Relaxed crystal structures

Sc2SiI2 (R-3m), relaxed in HSE06+D3:
{"group": "R-3m", "cell": {"a": 3.92, "c": 29.799}, "sites": [["Sc", "6c", 0, 0, 0.3815], ["Si", "3a", 0, 0, 0], ["I", "6c", 0, 0, 0.2219]]}

Ge2TeI2 (R-3m), relaxed in HSE06+D3:
{"group": "R-3m", "cell": {"a": 4.156, "c": 30.484}, "sites": [["Ge", "6c", 0, 0, 0.389], ["Te", "3a", 0, 0, 0], ["I", "6c", 0, 0, 0.2203]]}

As2Te3 (R-3m), relaxed in HSE06+D3:
{"group": "R-3m", "cell": {"a": 3.976, "c": 28.404}, "sites": [["As", "6c", 0, 0, 0.397], ["Te", "3a", 0, 0, 0], ["Te", "6c", 0, 0, 0.2144]]}

CaGe2As2 (R-3m), relaxed in HSE06+D3:
{"group": "R-3m", "cell": {"a": 3.888, "c": 24.266}, "sites": [["Ca", "3a", 0, 0, 0], ["As", "6c", 0, 0, 0.4114], ["Ge", "6c", 0, 0, 0.2049]]}

CaAl2As2 (R-3m), relaxed in HSE06+D3:
{"group": "R-3m", "cell": {"a": 3.918, "c": 25.116}, "sites": [["Ca", "3a", 0, 0, 0], ["As", "6c", 0, 0, 0.258], ["Al", "6c", 0, 0, 0.4498]]}

MgAs2Cl2 (R-3m), relaxed in HSE06+D3:
{"group": "R-3m", "cell": {"a": 3.566, "c": 31.186}, "sites": [["Mg", "3a", 0, 0, 0], ["Cl", "6c", 0, 0, 0.3773], ["As", "6c", 0, 0, 0.1449]]}

Sb2Te3 (R-3m), relaxed in HSE06+D3:
{"group": "R-3m", "cell": {"a": 4.201, "c": 29.86}, "sites": [["Sb", "6c", 0, 0, 0.3985], ["Te", "3a", 0, 0, 0], ["Te", "6c", 0, 0, 0.2116]]}

In2Te3 (R-3m), relaxed in HSE06+D3:
{"group": "R-3m", "cell": {"a": 4.211, "c": 28.174}, "sites": [["In", "6c", 0, 0, 0.401], ["Te", "3a", 0, 0, 0], ["Te", "6c", 0, 0, 0.2128]]}

As2Te3 (C2/m), relaxed in HSE06+D3:
{"group": "C2/m", "cell": {"a": 13.974, "b": 3.961, "c": 9.646, "beta": 95.37}, "sites": [["As", "4i", 0.1107, 0, 0.4428], ["As", "4i", 0.2976, 0, 0.8579], ["Te", "4i", 0.1236, 0, 0.9633], ["Te", "4i", 0.279, 0, 0.3411], ["Te", "4i", 0.4736, 0, 0.7162]]}

As2Te3 (Pnma), relaxed in HSE06+D3:
{"group": "Pnma", "cell": {"a": 12.015, "b": 3.925, "c": 11.481}, "sites": [["As", "4c", 0.5343, 0.25, 0.1733], ["As", "4c", 0.6377, 0.75, 0.4571], ["Te", "4c", 0.6322, 0.75, 0.0498], ["Te", "4c", 0.7152, 0.25, 0.3065], ["Te", "4c", 0.4412, 0.75, 0.3622]]}
